Relaxed surfaces of HS4Zn2Cd2Br (P21/m)

Miller indices refer to the conventional cell with roughly a = 4.0 Å, b = 4.0 Å, c = 28.3 Å, beta = 88.8°. A slab's termination, or an adsorbate's site, needn't be the most stable one. Unless it was free, the lattice is the bulk crystal's, which may come from another functional.

A (001) slab (2 Br, 4 Cd, 2 H, 8 S and 4 Zn atoms), relaxed in r2SCAN+rVV10:
20
Lattice="3.9279 0 0 0 3.9396 0 0 0 40.2466" pbc="T T F"
Br 3.254 2.955 7.172
Cd 1.29 2.955 8.883
S 1.291 0.985 10.442
Cd 3.255 0.985 12.012
S 3.257 2.955 13.581
Zn 1.294 2.955 14.858
S 1.293 0.985 16.137
Zn 3.255 0.985 17.417
S 3.378 2.955 18.705
H 2.126 2.955 19.207
H 3.09 0.985 21.04
S 1.837 0.985 21.541
Zn 1.961 2.955 22.83
S 3.923 2.955 24.109
Zn 3.922 0.985 25.389
S 1.958 0.985 26.665
Cd 1.96 2.955 28.234
S 3.924 2.955 29.804
Cd 3.926 0.985 31.364
Br 1.962 0.985 33.075

A (001) slab (2 Br, 4 Cd, 2 H, 8 S and 4 Zn atoms), relaxed in r2SCAN+rVV10:
20
Lattice="3.9279 0 0 0 3.9396 0 0 0 41.1303" pbc="T T F"
H 2.392 0.985 7.155
S 1.154 0.985 7.684
Zn 1.296 2.955 8.978
S 3.258 2.955 10.26
Zn 3.255 0.985 11.541
S 1.292 0.985 12.818
Cd 1.295 2.955 14.386
S 3.259 2.955 15.956
Cd 3.263 0.985 17.514
Br 1.299 0.985 19.221
Br 3.273 2.955 21.909
Cd 1.309 2.955 23.616
S 1.312 0.985 25.174
Cd 3.277 0.985 26.744
S 3.28 2.955 28.313
Zn 1.316 2.955 29.589
S 1.314 0.985 30.87
Zn 3.275 0.985 32.152
S 3.418 2.955 33.446
H 2.179 2.955 33.975

A (001) slab (4 Br, 8 Cd, 4 H, 16 S and 8 Zn atoms), relaxed in r2SCAN+rVV10 with the first 22 atoms held:
40
Lattice="3.9279 0 0 0 3.9396 0 0 0 68.8115" pbc="T T F"
H 2.139 2.955 19.216
H 3.077 0.985 21.031
S 1.825 0.985 21.53
Zn 1.946 2.955 22.819
S 3.908 2.955 24.1
Zn 3.907 0.985 25.381
S 1.943 0.985 26.659
Cd 1.941 2.955 28.225
S 3.905 2.955 29.793
Cd 3.907 0.985 31.349
Br 1.943 0.985 33.057
Br 3.916 2.955 35.755
Cd 1.952 2.955 37.462
S 1.954 0.985 39.019
Cd 3.918 0.985 40.587
S 3.916 2.955 42.153
Zn 1.952 2.955 43.431
S 1.952 0.985 44.711
Zn 3.914 0.985 45.993
S 0.106 2.955 47.281
H 2.782 2.955 47.781
H 3.721 0.985 49.596
Br 3.26 2.955 7.166
Cd 1.296 2.955 8.878
S 1.295 0.985 10.438
Cd 3.259 0.985 12.008
S 3.26 2.955 13.577
Zn 1.297 2.955 14.854
S 1.295 0.985 16.134
Zn 3.257 0.985 17.415
S 3.387 2.955 18.703
S 2.473 0.985 50.108
Zn 2.602 2.955 51.397
S 0.636 2.955 52.677
Zn 0.635 0.985 53.957
S 2.599 0.985 55.234
Cd 2.6 2.955 56.803
S 0.636 2.955 58.374
Cd 0.636 0.985 59.934
Br 2.6 0.985 61.645
